RbScPH (P63mc)

RbScPH was derived from RbAlPH (P63mc; itself a constructed crystal) by replacing Al by Sc.

Method
Our DFT code relaxed the cell in r2SCAN, with our DFT code's soft PAW datasets, plane waves to 500 eV, Gaussian smearing of 0.02 eV. That geometry also served for the hybrid HSE06 (our DFT code). A copy was also relaxed with PBEsol (our DFT code).

Computing times, on virtual CPUs of a shared AMD EPYC server
Method | k-points | One run
r2SCAN (our DFT code) | 7×7×2 | 29 s on 1 CPU
PBEsol (our DFT code) | 7×7×2 | 25 s on 1 CPU
r2SCAN+D3(BJ) (our DFT code) | 7×7×2 | 84 s on 1 CPU
mBEEF (VASP) | 7×7×2 | not given
M05-2X (VASP) | 4×4×1 | not given
HSE06 (our DFT code) | 4×4×1 | 30 s on 1 CPU
HSE06+BSE (VASP) | 8×8×2 | not given
One run is the wall time to compute the 8-atom cell from scratch, at fixed geometry with those k-points, plus any analysis of its bands, orbitals and charges, which differs between methods. The time of a method with +BSE in its name includes its semilocal bands and screening, but not the run whose gap it borrows.

The formation energy's elemental references include orthorhombic P.

Structure
The crystal is hexagonal (P63mc). Its primitive cell in fractional coordinates:
a, b, c = 4.265, 4.265, 13.272 Å; α, β, γ = 90°, 90°, 120°
H 0 0 0.1024
H 0 0 0.6024
Sc 0 0 0.248
Sc 0 0 0.748
P 0.3333 0.6667 0.3015
P 0.6667 0.3333 0.8015
Rb 0.3333 0.6667 0.9992
Rb 0.6667 0.3333 0.4992

Rb has 3 H at 2.82 Å; Sc has 1 H at 1.93 and 3 P at 2.56 Å.

Properties
Property | r2SCAN | HSE06 | PBEsol
Band gap (eV) | 2.28 | 2.90 | 1.94
Formation energy (eV/atom) | −0.791 | n/a | −0.622
Volume per atom (Å³) | 26.13 | n/a | 25.31
Mean static permittivity | 8.3 | n/a | 8.9
Bulk modulus (GPa) | n/a | n/a | 31
Harmonic-mean electron mass (m_e) | 1.614 | n/a | 1.735

In r2SCAN the gap is indirect; the valence edge is mainly P p and Sc d; the conduction edge is mainly Sc d. M05-2X typically makes a semiconductor's gap 2.1 eV too wide. The hybrid M05-2X in the program VASP disagrees on the band gap, giving 4.93 eV. Excitons were added by the Bethe-Salpeter equation (HSE06+BSE, in VASP), on r2SCAN bands moved rigidly to the gap of HSE06. In tests, such excitons' binding energies lay 10 to 90% above those of published calculations. The ions are held still. In a polar crystal their screening weakens the real binding, at times severalfold if it is well under 1 eV. HSE06's gap is often 1 to 3 eV too narrow in a wide-gap crystal, and about 1 eV in a thin film, which puts the excitons too low by as much, and an index up to 15% too high. In HSE06+BSE, the lowest direct exciton's binding energy is 0.82 eV and the lowest bright exciton's energy is 2.15 eV. The binding energy counts from the smallest direct gap, and that exciton is bright.

Stability
At 0 K, r2SCAN finds no imaginary vibration at the zone centre.